Relaxed point defects in Bi24V2O41 (P222)

Each is one defect in a periodic cell, named by the atoms that it adds and removes. Nearby atoms may have rearranged, and its site needn't be the most stable one. Unless it was free, the lattice is the bulk crystal's, which may come from another functional.

Cu in place of one Bi atom (Bi23CuO41V2, atomic moments summing to 1.8 μB), relaxed in r2SCAN:
67
Lattice="0 -10.2655 0 -10.2714 0 0 0 0 -10.322" pbc="T T T"
O -2.63 -3.791 -10.296
V -0.023 -0.063 -10.305
O -6.103 -9.72 -10.214
Bi -6.915 -1.704 -10.198
Bi -3.596 -8.44 -10.015
O -1.085 -1.122 -9.43
O -9.52 -9.324 -9.143
O -5.164 -2.403 -9.017
O -4.96 -7.458 -8.729
Bi -6.944 -5.526 -8.615
Bi -0.244 -7.023 -8.484
Bi -3.278 -4.928 -8.512
Bi -9.913 -3.327 -8.541
O -8.171 -1.962 -8.313
O -2.073 -8.18 -8.217
O -1.318 -5.196 -7.821
O -8.852 -5.079 -7.807
O -3.773 -10.254 -7.68
O -6.419 -10.194 -7.474
O -3.034 -3.036 -7.289
O -7.217 -7.229 -7.182
Bi -1.796 -9.977 -7.016
Bi -4.886 -1.773 -7.041
Bi -8.42 -0.221 -6.968
Bi -5.359 -8.387 -6.885
O -0.009 -2.633 -6.573
O -10.202 -7.66 -6.495
O -4.047 -6.056 -6.15
O -6.079 -4.076 -6.101
Bi -1.788 -3.31 -5.504
Bi -8.45 -6.971 -5.361
O -2.489 -8.915 -5.231
O -7.753 -1.393 -5.236
V -5.105 -5.129 -5.147
O -2.487 -1.364 -5.121
O -7.758 -8.922 -5.036
Bi -1.794 -6.96 -4.853
Bi -8.408 -3.35 -4.937
O -6.121 -6.2 -4.243
O -4.139 -4.166 -4.078
O -0.053 -7.705 -3.756
O -10.183 -2.675 -3.827
Bi -5.343 -1.921 -3.372
Bi -8.42 -10.053 -3.28
Bi -1.799 -0.258 -3.342
Bi -4.92 -8.484 -3.224
O -3.073 -7.225 -3.081
O -7.176 -3.124 -3.113
O -6.442 -0.146 -2.735
O -3.748 -10.226 -2.618
O -8.91 -5.256 -2.541
O -1.35 -5.119 -2.518
O -8.141 -8.243 -2.087
O -2.04 -2.088 -2.109
Bi -0.243 -3.369 -1.87
Bi -9.936 -7.051 -1.777
Bi -3.31 -5.403 -1.788
Bi -6.978 -4.953 -1.756
O -5.062 -2.55 -1.389
O -5.146 -7.634 -1.298
O -0.934 -9.359 -1.076
O -9.173 -1.015 -0.914
Cu -6.879 -8.259 -0.523
Bi -3.308 -1.809 -0.257
O -7.652 -3.801 -0.065
O -7.676 -6.556 -0.04
O -2.668 -6.518 -0.028

Cu in place of one Bi atom (Bi23CuO41V2, charge -1, atomic moments summing to 0.9 μB), loosely relaxed in r2SCAN:
67
Lattice="0 -10.2655 0 -10.2714 0 0 0 0 -10.322" pbc="T T T"
O -2.593 -3.72 -10.272
Bi -6.916 -1.667 -10.284
O -7.734 -6.482 -10.238
O -2.52 -6.421 -10.249
Bi -3.572 -8.352 -9.958
O -1.066 -1.077 -9.396
O -9.422 -9.321 -9.234
O -5.153 -2.351 -9.083
O -5.039 -7.52 -8.662
Bi -3.269 -4.871 -8.57
Bi -9.942 -3.262 -8.6
Bi -6.948 -5.433 -8.515
Bi -0.261 -6.946 -8.422
O -8.186 -1.947 -8.366
O -2.066 -8.124 -8.132
O -1.333 -5.123 -7.777
O -8.869 -4.98 -7.778
O -3.769 -10.216 -7.679
O -6.456 -10.117 -7.611
O -3.061 -3.002 -7.31
O -7.198 -7.13 -7.085
Bi -4.889 -1.733 -7.106
Bi -1.792 -9.954 -7.001
Bi -8.433 -0.21 -7.036
Bi -5.39 -8.368 -6.777
O -0.047 -2.577 -6.633
O -10.182 -7.646 -6.469
O -4.12 -6.166 -6.125
O -6.065 -4.092 -6.143
Bi -1.78 -3.337 -5.558
Bi -8.48 -6.991 -5.265
O -7.771 -1.419 -5.323
O -2.472 -8.971 -5.186
V -5.144 -5.182 -5.15
O -2.496 -1.396 -5.155
O -7.767 -8.954 -5.04
Bi -8.399 -3.387 -5.048
Bi -1.866 -7.007 -4.661
O -6.212 -6.174 -4.242
O -4.149 -4.245 -4.088
O -10.178 -2.778 -3.9
O -0.052 -7.798 -3.695
Bi -5.353 -2.032 -3.46
Bi -1.876 -0.27 -3.389
Bi -8.524 -10.086 -3.314
O -7.169 -3.241 -3.221
O -3.092 -7.367 -2.936
O -6.597 -0.393 -2.803
Bi -5.236 -8.706 -2.617
O -1.31 -5.25 -2.568
O -3.822 -0.139 -2.634
O -8.883 -5.343 -2.5
O -2.051 -2.173 -2.182
O -8.065 -8.333 -2.09
Bi -0.263 -3.473 -1.946
Bi -3.319 -5.507 -1.768
Bi -6.948 -4.961 -1.755
Bi -9.858 -7.143 -1.71
O -5.092 -2.595 -1.438
O -0.912 -9.379 -1.1
O -5.015 -7.06 -1.03
O -9.209 -1.077 -0.952
O -5.594 -9.467 -0.583
Bi -3.328 -1.777 -0.371
Cu -6.668 -7.979 -0.233
O -7.614 -3.714 -0.109
V -0.001 -0.073 -0.005

Cu in place of one Bi atom (Bi23CuO41V2, charge -4), loosely relaxed in r2SCAN:
67
Lattice="0 -10.2655 0 -10.2714 0 0 0 0 -10.322" pbc="T T T"
O -7.696 -3.739 -10.269
O -5.822 -9.66 -10.194
O -7.827 -6.523 -10.176
Bi -6.787 -1.5 -10.235
Bi -4.027 -8.326 -10.138
O -1.117 -1.169 -9.48
O -9.577 -9.395 -9.121
O -5.077 -2.346 -9.058
O -4.844 -7.015 -8.715
Bi -3.189 -5.004 -8.72
Bi -9.639 -3.386 -8.584
Bi -0.202 -7.039 -8.511
Bi -6.808 -5.618 -8.486
O -1.99 -8.186 -8.214
O -8.05 -1.95 -8.237
O -1.282 -5.256 -7.823
O -3.63 -0.125 -7.727
O -8.768 -5.105 -7.633
O -2.943 -3.066 -7.354
O -6.309 -10.253 -7.25
Bi -1.653 -9.993 -7.148
O -7.039 -7.261 -6.989
Bi -4.756 -1.821 -7.039
Bi -8.31 -0.293 -6.82
Bi -5.083 -8.447 -6.707
O -10.192 -2.657 -6.606
O -10.081 -7.72 -6.537
O -4.056 -6.112 -6.064
O -6.138 -4.182 -6.136
Bi -1.722 -3.356 -5.618
O -2.425 -8.954 -5.375
Bi -8.429 -7.025 -5.329
O -7.7 -1.534 -5.167
O -2.451 -1.417 -5.212
V -5.131 -5.139 -5.12
O -7.857 -8.991 -4.886
Bi -1.867 -6.961 -4.911
Bi -8.428 -3.468 -4.86
O -4.164 -4.073 -4.185
O -6.139 -6.126 -4.106
O -0.182 -7.751 -3.754
O -10.192 -2.718 -3.813
Bi -1.943 -0.223 -3.469
Bi -5.217 -8.462 -3.377
Bi -5.503 -1.891 -3.421
O -3.209 -7.244 -3.247
Bi -8.643 -10.065 -3.115
O -7.199 -3.238 -3.082
O -3.9 -10.23 -2.802
O -1.388 -5.174 -2.717
O -6.676 -0.281 -2.623
O -8.976 -5.308 -2.431
O -2.1 -2.054 -2.204
O -8.346 -8.298 -1.981
Bi -0.414 -3.458 -1.89
Bi -10.123 -7.069 -1.777
Bi -3.438 -5.488 -1.839
Bi -7.068 -5.037 -1.528
O -5.109 -2.45 -1.406
O -4.984 -6.981 -1.198
O -0.939 -9.414 -1.136
O -9.188 -1.034 -0.908
Bi -3.31 -1.726 -0.314
Cu -7.079 -8.281 -0.142
O -2.455 -6.369 -0.103
O -2.583 -3.678 -0.071
V -0.06 -0.096 0

Cu in place of one Bi atom (Bi23CuO41V2, charge -3, atomic moments summing to 0.7 μB), loosely relaxed in r2SCAN:
67
Lattice="0 -10.2655 0 -10.2714 0 0 0 0 -10.322" pbc="T T T"
O -7.711 -3.786 -10.266
Bi -6.777 -1.458 -10.251
O -5.735 -9.734 -10.231
O -7.795 -6.554 -10.219
Bi -3.845 -8.493 -10.08
O -1.127 -1.129 -9.47
O -9.558 -9.361 -9.143
O -5.112 -2.36 -9.053
Bi -3.206 -5 -8.656
O -4.847 -7.325 -8.643
Bi -6.893 -5.543 -8.55
Bi -9.709 -3.32 -8.608
Bi -0.203 -7.036 -8.498
O -8.091 -1.919 -8.272
O -1.992 -8.175 -8.201
O -1.284 -5.219 -7.834
O -8.778 -5.035 -7.685
O -3.72 -0.002 -7.705
O -6.378 -10.206 -7.368
O -2.99 -3.036 -7.361
Bi -1.713 -9.98 -7.102
O -7.128 -7.217 -7.057
Bi -4.815 -1.771 -7.054
Bi -8.375 -0.268 -6.867
Bi -5.242 -8.397 -6.796
O -10.228 -2.62 -6.615
O -10.11 -7.688 -6.512
O -4.06 -6.083 -6.093
O -6.132 -4.146 -6.112
Bi -1.754 -3.331 -5.611
O -2.439 -8.944 -5.316
Bi -8.437 -7.012 -5.304
O -7.699 -1.492 -5.21
O -2.5 -1.399 -5.188
V -5.126 -5.132 -5.119
O -7.782 -8.97 -4.945
Bi -1.848 -6.957 -4.898
Bi -8.432 -3.427 -4.905
O -6.113 -6.175 -4.146
O -4.161 -4.103 -4.136
O -0.131 -7.731 -3.764
O -10.209 -2.713 -3.836
Bi -5.468 -1.914 -3.411
Bi -1.909 -0.232 -3.434
Bi -8.573 -10.052 -3.17
Bi -5.141 -8.454 -3.161
O -3.151 -7.251 -3.204
O -7.205 -3.212 -3.101
O -3.849 -10.21 -2.694
O -1.412 -5.162 -2.637
O -6.618 -0.264 -2.626
O -8.978 -5.278 -2.456
O -2.101 -2.075 -2.181
O -8.259 -8.271 -2.046
Bi -0.377 -3.441 -1.896
Bi -10.042 -7.087 -1.77
Bi -3.408 -5.529 -1.798
Bi -7.073 -4.996 -1.57
O -5.104 -2.498 -1.405
O -4.936 -7.296 -1.263
O -0.94 -9.372 -1.138
O -9.209 -1.008 -0.93
Bi -3.313 -1.782 -0.303
Cu -6.978 -8.307 -0.14
O -2.55 -6.459 -0.035
O -2.588 -3.744 -0.033
V -0.062 -0.068 -0.007

Ni in place of one Bi atom (Bi23NiO41V2, charge -1, atomic moments summing to 1.9 μB), loosely relaxed in r2SCAN:
67
Lattice="0 -10.2655 0 -10.2714 0 0 0 0 -10.322" pbc="T T T"
O -2.699 -6.537 -10.295
O -2.636 -3.801 -10.282
Bi -6.82 -1.5 -10.23
Bi -3.727 -8.602 -10.105
O -1.099 -1.086 -9.432
O -9.475 -9.304 -9.198
O -5.186 -2.4 -9.025
O -5.177 -7.556 -8.92
Bi -7.006 -5.377 -8.65
Bi -9.915 -3.249 -8.565
Bi -3.315 -4.986 -8.547
Bi -0.33 -7.015 -8.437
O -8.21 -1.914 -8.286
O -2.123 -8.167 -8.123
O -1.378 -5.196 -7.772
O -8.891 -5.002 -7.782
O -3.802 -0.003 -7.672
O -6.489 -10.168 -7.516
O -3.098 -3.051 -7.295
O -7.249 -7.167 -7.2
Bi -1.83 -9.979 -7.008
Bi -5.421 -8.351 -6.975
Bi -4.923 -1.777 -7.045
Bi -8.475 -0.206 -6.964
O -0.065 -2.594 -6.584
O -10.184 -7.648 -6.457
O -4.092 -6.057 -6.226
O -6.118 -4.077 -6.107
Bi -1.836 -3.347 -5.543
Bi -8.409 -6.927 -5.36
O -2.414 -8.951 -5.163
V -5.112 -5.135 -5.184
O -7.79 -1.374 -5.245
O -2.534 -1.404 -5.106
O -7.712 -8.873 -5.019
Bi -8.434 -3.331 -4.942
Bi -1.696 -6.998 -4.764
O -6.103 -6.219 -4.27
O -4.118 -4.179 -4.141
O -10.216 -2.707 -3.818
O -10.222 -7.734 -3.683
Bi -5.327 -1.93 -3.389
Bi -1.787 -0.313 -3.353
Bi -8.407 -10.004 -3.271
Bi -4.917 -8.507 -3.256
O -3.022 -7.289 -3.05
O -7.185 -3.106 -3.129
O -6.416 -0.147 -2.81
O -3.734 -10.245 -2.628
O -8.871 -5.268 -2.519
O -1.336 -5.179 -2.495
O -2.068 -2.135 -2.104
O -8.025 -8.319 -1.957
Bi -0.264 -3.417 -1.86
Bi -3.303 -5.495 -1.753
Bi -9.779 -7.082 -1.677
Bi -6.96 -4.883 -1.703
O -5.097 -2.535 -1.386
O -5.074 -7.597 -1.348
O -0.947 -9.334 -1.093
O -9.238 -1.001 -0.97
Ni -6.691 -8.196 -0.31
Bi -3.313 -1.828 -0.254
O -5.675 -9.853 -0.013
O -7.689 -6.52 -0.021
O -7.669 -3.788 -0.028
V -0.037 -0.04 -0.009

Ni in place of one Bi atom (Bi23NiO41V2, charge +1, atomic moments summing to 3.7 μB), loosely relaxed in r2SCAN:
67
Lattice="0 -10.2655 0 -10.2714 0 0 0 0 -10.322" pbc="T T T"
O -7.678 -6.565 -10.3
O -2.658 -3.823 -10.276
V -0.107 -0.078 -10.252
Bi -7.03 -1.756 -10.192
O -6.56 -9.638 -10.11
Bi -3.403 -8.453 -10.062
O -1.138 -1.156 -9.361
O -9.61 -9.336 -9.094
O -5.076 -7.6 -8.958
O -5.227 -2.39 -9.037
Bi -6.96 -5.436 -8.571
Bi -0.229 -7.03 -8.456
Bi -3.28 -4.947 -8.48
Bi -10.006 -3.327 -8.513
O -8.225 -1.96 -8.317
O -2.104 -8.183 -8.214
O -1.319 -5.2 -7.797
O -8.877 -5.062 -7.797
O -3.773 -0.032 -7.692
O -6.42 -10.204 -7.48
O -3.062 -3.067 -7.285
O -7.188 -7.192 -7.205
Bi -4.916 -1.793 -7.051
Bi -1.808 -10.02 -6.996
Bi -5.337 -8.386 -7.004
Bi -8.429 -0.189 -6.971
O -10.171 -7.667 -6.474
O -0.044 -2.631 -6.547
O -4.021 -6.09 -6.165
O -6.067 -4.147 -6.199
Bi -1.83 -3.328 -5.47
Bi -8.395 -6.936 -5.371
O -2.441 -8.937 -5.195
V -5.083 -5.138 -5.188
O -7.79 -1.353 -5.225
O -2.491 -1.363 -5.118
O -7.694 -8.883 -5.036
Bi -8.454 -3.308 -4.953
Bi -1.712 -6.998 -4.807
O -6.094 -6.173 -4.235
O -4.122 -4.134 -4.152
O -10.202 -2.667 -3.82
O -10.221 -7.73 -3.711
Bi -5.298 -1.884 -3.383
Bi -8.356 -9.979 -3.274
Bi -4.87 -8.5 -3.321
Bi -1.772 -0.287 -3.325
O -3.02 -7.26 -3.054
O -7.173 -3.085 -3.131
O -6.377 -0.103 -2.753
O -3.737 -10.251 -2.645
O -8.852 -5.245 -2.566
O -1.292 -5.144 -2.497
O -2.055 -2.128 -2.102
O -7.986 -8.202 -2.021
Bi -0.231 -3.353 -1.855
Bi -3.255 -5.417 -1.803
Bi -6.913 -4.85 -1.844
Bi -9.814 -7.012 -1.75
O -5.126 -7.693 -1.373
O -5.078 -2.583 -1.414
O -1.077 -9.383 -0.98
O -9.271 -1.025 -0.885
Ni -6.714 -8.068 -0.457
Bi -3.343 -1.851 -0.253
O -7.694 -3.827 -0.097
O -2.601 -6.524 -0.044

Ni in place of one Bi atom (Bi23NiO41V2, charge -3), loosely relaxed in r2SCAN:
67
Lattice="0 -10.2655 0 -10.2714 0 0 0 0 -10.322" pbc="T T T"
O -7.685 -3.873 -10.303
O -5.175 -0.028 -10.271
V -0.04 -0.022 -10.252
Bi -6.772 -1.782 -10.222
Bi -3.455 -8.539 -10.088
O -7.51 -6.543 -10.07
O -9.519 -9.153 -9.205
O -0.83 -1.188 -9.249
O -5.131 -2.555 -8.981
O -5.088 -7.716 -8.895
Bi -0.213 -6.942 -8.554
Bi -3.286 -4.898 -8.587
Bi -9.89 -3.248 -8.59
Bi -6.904 -5.288 -8.453
O -2.058 -8.126 -8.24
O -8.096 -2.009 -8.22
O -1.316 -5.113 -7.902
O -8.86 -5.038 -7.728
O -3.68 -10.231 -7.604
O -6.438 -10.135 -7.515
O -3.031 -3.006 -7.305
O -7.109 -7.152 -7.189
Bi -4.808 -1.734 -7.057
Bi -1.727 -9.806 -6.881
Bi -5.323 -8.345 -6.903
Bi -8.377 -0.313 -6.839
O -10.191 -7.615 -6.567
O -0.05 -2.548 -6.624
O -4.147 -6.029 -6.266
O -6.226 -4.152 -6.06
Bi -1.778 -3.269 -5.524
Bi -8.456 -6.914 -5.4
V -5.126 -5.136 -5.161
O -2.453 -8.798 -5.129
O -7.645 -1.395 -5.137
O -2.501 -1.322 -5.15
O -7.724 -8.877 -5.039
Bi -8.509 -3.405 -4.876
Bi -1.642 -6.864 -4.483
O -5.994 -6.266 -4.184
O -4.169 -4.085 -4.194
O -0.003 -2.459 -3.885
O -10.143 -7.748 -3.694
O -9.505 -5.017 -3.454
Bi -5.596 -1.904 -3.397
Bi -1.791 -0.315 -3.305
Bi -8.561 -9.816 -3.207
Bi -4.924 -8.53 -3.236
O -7.275 -3.233 -3.048
O -3.137 -7.269 -2.934
O -1.73 -4.999 -2.73
Ni -8.928 -6.551 -2.641
O -6.585 -0.127 -2.603
O -3.768 -0.017 -2.637
O -2.076 -2.126 -2.164
Bi -0.318 -3.58 -2.079
O -8.066 -8.111 -2.023
Bi -3.542 -5.329 -1.724
Bi -7.056 -5.22 -1.632
O -5.087 -2.551 -1.416
O -5.241 -7.76 -1.284
O -1.249 -9.583 -0.918
O -9.144 -0.771 -0.95
Bi -3.396 -1.689 -0.345
Bi -6.877 -8.609 -0.087
O -2.764 -3.794 -0.066
O -2.797 -6.442 -0.018

Ni in place of one Bi atom (Bi23NiO41V2, charge -2, atomic moments summing to 1 μB), loosely relaxed in r2SCAN:
67
Lattice="0 -10.2655 0 -10.2714 0 0 0 0 -10.322" pbc="T T T"
O -7.794 -6.547 -10.297
O -2.406 -6.386 -10.256
O -2.575 -3.681 -10.295
V -0.066 -0.061 -10.318
Bi -3.612 -8.314 -9.962
O -1.115 -1.116 -9.44
O -9.572 -9.331 -9.145
O -5.114 -2.296 -9.11
O -4.968 -7.446 -8.577
Bi -6.899 -5.614 -8.577
Bi -3.203 -4.865 -8.605
Bi -9.802 -3.3 -8.635
Bi -0.237 -6.961 -8.446
O -8.124 -1.921 -8.365
O -2.062 -8.065 -8.098
O -1.278 -5.102 -7.78
O -8.789 -5.014 -7.782
O -3.749 -10.193 -7.657
O -6.407 -10.12 -7.545
O -3.023 -2.984 -7.332
O -7.181 -7.207 -7.068
Bi -4.858 -1.73 -7.119
Bi -1.751 -9.913 -7.027
Bi -8.385 -0.236 -6.99
Bi -5.319 -8.381 -6.735
O -10.243 -2.582 -6.669
O -10.149 -7.678 -6.488
O -4.081 -6.142 -6.063
O -6.062 -4.104 -6.144
Bi -1.718 -3.294 -5.603
Bi -8.479 -7.019 -5.257
O -7.685 -1.472 -5.321
O -2.482 -8.926 -5.245
O -2.43 -1.351 -5.195
V -5.143 -5.162 -5.121
O -7.779 -8.973 -4.95
Bi -8.357 -3.43 -5.048
Bi -1.878 -6.951 -4.753
O -6.215 -6.17 -4.226
O -4.192 -4.188 -4.061
O -10.133 -2.746 -3.923
O -0.091 -7.773 -3.731
Bi -5.413 -1.987 -3.461
Bi -1.935 -0.192 -3.406
Bi -8.617 -10.118 -3.252
O -7.174 -3.274 -3.207
O -3.045 -7.299 -3.016
O -6.696 -0.413 -2.681
O -3.887 -0.12 -2.685
O -1.27 -5.202 -2.626
Bi -5.33 -8.629 -2.507
O -8.889 -5.36 -2.512
O -2.026 -2.121 -2.212
O -8.3 -8.404 -1.986
Bi -0.248 -3.42 -1.969
Bi -3.299 -5.491 -1.779
Bi -10.029 -7.073 -1.745
Bi -6.976 -5.014 -1.709
O -5.097 -2.56 -1.447
O -1.002 -9.373 -1.076
O -4.8 -7.016 -1.013
O -9.237 -1.024 -0.954
O -5.554 -9.513 -0.498
Ni -6.984 -8.227 -0.499
Bi -3.31 -1.735 -0.389
O -7.624 -3.691 -0.126
Bi -6.86 -1.62 -0.016

Ni in place of one Bi atom (Bi23NiO41V2, atomic moments summing to 2.8 μB), loosely relaxed in r2SCAN:
67
Lattice="0 -10.2655 0 -10.2714 0 0 0 0 -10.322" pbc="T T T"
O -2.643 -3.797 -10.275
V -0.097 -0.075 -10.278
O -6.248 -9.658 -10.184
Bi -6.963 -1.696 -10.198
Bi -3.584 -8.439 -10.014
O -1.119 -1.136 -9.356
O -9.559 -9.329 -9.149
O -5.182 -2.382 -9.025
O -4.935 -7.416 -8.732
Bi -6.953 -5.522 -8.642
Bi -0.254 -7.045 -8.505
Bi -3.289 -4.939 -8.485
Bi -9.942 -3.352 -8.515
O -8.192 -1.979 -8.302
O -2.08 -8.215 -8.243
O -1.325 -5.22 -7.812
O -8.862 -5.105 -7.807
O -3.785 -0.002 -7.662
O -6.429 -10.21 -7.457
O -3.047 -3.049 -7.259
O -7.224 -7.24 -7.215
Bi -1.808 -9.998 -7.001
Bi -4.912 -1.785 -7.039
Bi -8.437 -0.219 -6.987
Bi -5.373 -8.393 -6.913
O -10.2 -7.682 -6.516
O -0.017 -2.664 -6.544
O -4.008 -6.054 -6.13
O -6.051 -4.081 -6.105
Bi -1.808 -3.313 -5.463
Bi -8.451 -6.956 -5.408
O -2.484 -8.905 -5.222
O -7.781 -1.379 -5.239
O -7.752 -8.905 -5.068
V -5.08 -5.125 -5.142
O -2.479 -1.357 -5.091
Bi -1.762 -6.961 -4.858
Bi -8.419 -3.339 -4.928
O -6.1 -6.193 -4.242
O -4.116 -4.159 -4.071
O -0.009 -7.705 -3.761
O -10.175 -2.667 -3.807
Bi -5.301 -1.901 -3.371
Bi -8.386 -10.041 -3.326
Bi -4.86 -8.468 -3.293
Bi -1.775 -0.255 -3.301
O -3.022 -7.221 -3.079
O -7.164 -3.097 -3.107
O -6.401 -0.11 -2.804
O -3.739 -10.226 -2.626
O -8.873 -5.257 -2.562
O -1.31 -5.122 -2.481
O -8.088 -8.242 -2.101
O -2.029 -2.089 -2.085
Bi -9.885 -7.025 -1.79
Bi -3.277 -5.402 -1.78
Bi -6.946 -4.906 -1.78
Bi -0.224 -3.342 -1.841
O -5.145 -7.606 -1.375
O -5.052 -2.547 -1.393
O -1.065 -9.392 -1.02
O -9.285 -1.038 -0.915
Ni -6.801 -8.219 -0.62
Bi -3.325 -1.815 -0.226
O -7.675 -3.846 -0.066
O -7.671 -6.616 -0.025
O -2.654 -6.53 -0.022

Ni in place of one Bi atom (Bi23NiO41V2, charge +3, atomic moments summing to 1.9 μB), loosely relaxed in r2SCAN:
67
Lattice="0 -10.2655 0 -10.2714 0 0 0 0 -10.322" pbc="T T T"
Bi -3.079 -8.563 -10.308
V -0.024 -0.021 -10.274
O -6.026 -9.404 -10.202
O -2.664 -3.859 -10.119
Bi -7.044 -1.73 -10.015
O -5.543 -8.361 -9.357
O -1.026 -1.083 -9.359
O -9.33 -9.401 -9.174
O -5.315 -2.56 -8.922
Bi -7.017 -5.262 -8.593
Bi -0.264 -7.094 -8.486
Bi -3.326 -5.02 -8.359
Bi -10.22 -3.412 -8.429
O -2.118 -8.337 -8.309
O -8.37 -2.139 -8.272
O -8.966 -5.112 -7.863
O -1.36 -5.322 -7.714
O -6.709 -0.146 -7.613
O -3.985 -0.14 -7.515
O -7.277 -7.179 -7.434
O -3.128 -3.158 -7.161
Bi -5.757 -8.66 -6.961
Bi -8.723 -0.388 -7.03
Bi -2.003 -10.1 -6.926
Bi -5.036 -1.989 -6.927
O -10.192 -7.729 -6.506
O -0.149 -2.658 -6.466
O -6.04 -4.336 -6.415
O -3.912 -6.163 -6.052
Bi -8.408 -6.864 -5.525
O -7.532 -8.797 -5.253
Bi -1.895 -3.344 -5.3
V -5.081 -5.194 -5.233
O -7.893 -1.289 -5.191
O -2.42 -8.943 -5.121
O -2.559 -1.381 -4.959
Bi -1.639 -7.007 -4.849
Bi -8.495 -3.263 -4.793
O -6.119 -6.177 -4.278
O -4.239 -4.061 -4.231
O -10.028 -7.635 -3.783
O -10.229 -2.562 -3.719
Bi -8.233 -9.903 -3.437
Bi -4.729 -8.393 -3.379
Bi -5.168 -1.772 -3.277
Bi -1.728 -0.297 -3.248
O -7.117 -2.904 -3.11
O -2.845 -7.235 -2.984
O -6.269 -10.21 -2.854
O -8.748 -5.066 -2.627
O -3.652 -10.108 -2.502
O -1.189 -5.083 -2.42
O -7.891 -8.156 -1.995
O -2.077 -2.09 -1.956
Bi -6.794 -4.688 -1.875
Bi -9.717 -6.832 -1.833
Bi -3.17 -5.413 -1.755
Bi -0.189 -3.252 -1.738
O -5.058 -7.437 -1.483
O -5.098 -2.499 -1.297
O -9.337 -0.939 -1.051
O -1.07 -9.174 -0.848
Ni -6.682 -7.896 -0.623
O -7.56 -6.412 -0.183
O -7.675 -3.736 -0.119
Bi -3.367 -1.909 -0.102
O -2.529 -6.542 -0.013

Ni in place of one Bi atom (Bi23NiO41V2, charge +2, atomic moments summing to 2.7 μB), loosely relaxed in r2SCAN:
67
Lattice="0 -10.2655 0 -10.2714 0 0 0 0 -10.322" pbc="T T T"
O -2.6 -6.528 -10.301
Bi -3.394 -8.474 -10.21
V -0.109 -0.065 -10.22
O -2.661 -3.823 -10.146
Bi -7.056 -1.764 -10.063
O -1.119 -1.119 -9.275
O -5.329 -7.783 -9.219
O -9.525 -9.33 -9.114
O -5.278 -2.495 -8.96
Bi -7.008 -5.353 -8.594
Bi -0.35 -7.057 -8.461
Bi -10.171 -3.35 -8.469
Bi -3.35 -4.967 -8.385
O -8.333 -2.056 -8.263
O -2.219 -8.242 -8.222
O -8.972 -5.109 -7.935
O -6.618 -10.257 -7.749
O -1.392 -5.238 -7.71
O -3.893 -0.104 -7.604
O -7.293 -7.19 -7.337
Bi -5.528 -8.495 -7.194
O -3.156 -3.109 -7.159
Bi -5.01 -1.883 -6.972
Bi -8.584 -0.236 -7.013
Bi -1.929 -10.028 -6.941
O -10.228 -7.694 -6.477
O -0.125 -2.663 -6.49
O -6.074 -4.199 -6.259
O -3.995 -6.104 -6.114
Bi -8.403 -6.91 -5.461
Bi -1.875 -3.335 -5.356
V -5.104 -5.163 -5.19
O -7.831 -1.297 -5.225
O -7.666 -8.853 -5.138
O -2.444 -8.916 -5.108
O -2.532 -1.374 -4.99
Bi -8.45 -3.266 -4.898
Bi -1.63 -6.994 -4.786
O -6.142 -6.191 -4.267
O -4.204 -4.135 -4.12
O -10.185 -2.618 -3.757
O -10.094 -7.705 -3.69
Bi -8.279 -9.935 -3.352
Bi -4.724 -8.451 -3.395
Bi -5.188 -1.85 -3.328
Bi -1.717 -0.302 -3.235
O -7.115 -3 -3.149
O -2.904 -7.23 -2.993
O -6.289 -0.025 -2.865
O -3.673 -10.19 -2.557
O -8.754 -5.186 -2.577
O -1.19 -5.134 -2.4
O -2.027 -2.126 -1.992
O -7.882 -8.217 -1.918
Bi -6.79 -4.782 -1.894
Bi -0.147 -3.315 -1.786
Bi -9.706 -6.933 -1.743
Bi -3.173 -5.4 -1.745
O -5.013 -7.556 -1.465
O -5.084 -2.535 -1.342
O -1.129 -9.364 -0.903
O -9.313 -1.028 -0.873
Ni -6.622 -8.064 -0.457
O -6.152 -9.694 -0.404
Bi -3.34 -1.861 -0.159
O -7.452 -6.504 -0.133
O -7.637 -3.801 -0.133

Mn in place of one V atom (Bi24MnO41V, charge +2, atomic moments summing to 1.8 μB), loosely relaxed in r2SCAN:
67
Lattice="0 -10.2655 0 -10.2714 0 0 0 0 -10.322" pbc="T T T"
O -7.584 -6.514 -10.282
O -2.687 -3.746 -10.276
Bi -3.372 -8.469 -10.092
Bi -6.898 -1.794 -10.077
O -9.27 -9.369 -9.367
O -1.006 -0.891 -9.367
O -5.093 -7.708 -8.99
O -5.178 -2.565 -8.981
Bi -0.292 -6.94 -8.471
Bi -6.958 -5.371 -8.536
Bi -3.314 -4.899 -8.535
Bi -9.981 -3.327 -8.469
O -2.108 -8.178 -8.196
O -8.169 -2.086 -8.197
O -1.354 -5.18 -7.793
O -8.919 -5.091 -7.798
O -6.493 -10.219 -7.652
O -3.777 -0.055 -7.645
O -7.207 -7.215 -7.262
O -3.062 -3.057 -7.257
Bi -1.829 -9.979 -6.958
Bi -5.378 -8.444 -7.015
Bi -4.888 -1.828 -7.006
Bi -8.44 -0.285 -6.955
O -10.213 -7.651 -6.517
O -0.054 -2.618 -6.513
O -4.129 -6.134 -6.15
O -6.149 -4.138 -6.149
Bi -8.428 -6.94 -5.446
Bi -1.841 -3.326 -5.442
O -2.524 -8.903 -5.199
V -5.137 -5.134 -5.16
O -7.749 -1.362 -5.197
O -7.73 -8.899 -5.11
O -2.538 -1.366 -5.113
Bi -1.802 -6.948 -4.876
Bi -8.472 -3.316 -4.868
O -6.133 -6.143 -4.165
O -4.143 -4.116 -4.171
O -0.029 -7.651 -3.787
O -10.249 -2.606 -3.784
Bi -8.446 -9.963 -3.36
Bi -1.828 -0.297 -3.364
Bi -4.857 -8.438 -3.35
Bi -5.417 -1.821 -3.342
O -3.04 -7.207 -3.065
O -7.241 -3.047 -3.056
O -3.78 -10.22 -2.694
O -6.494 -0.038 -2.679
O -8.919 -5.174 -2.52
O -1.36 -5.078 -2.528
O -8.152 -8.194 -2.081
O -2.124 -2.057 -2.072
Bi -9.963 -6.941 -1.831
Bi -3.318 -5.372 -1.798
Bi -6.959 -4.887 -1.793
Bi -0.315 -3.318 -1.828
O -5.126 -7.687 -1.376
O -5.143 -2.582 -1.373
O -0.937 -9.306 -0.987
O -9.333 -0.956 -0.989
Bi -6.788 -8.491 -0.263
Bi -3.494 -1.77 -0.253
O -2.638 -6.435 -0.026
O -7.637 -3.819 -0.021
O -5.104 -0.017 -0.018
Mn 0 0.001 -0.014
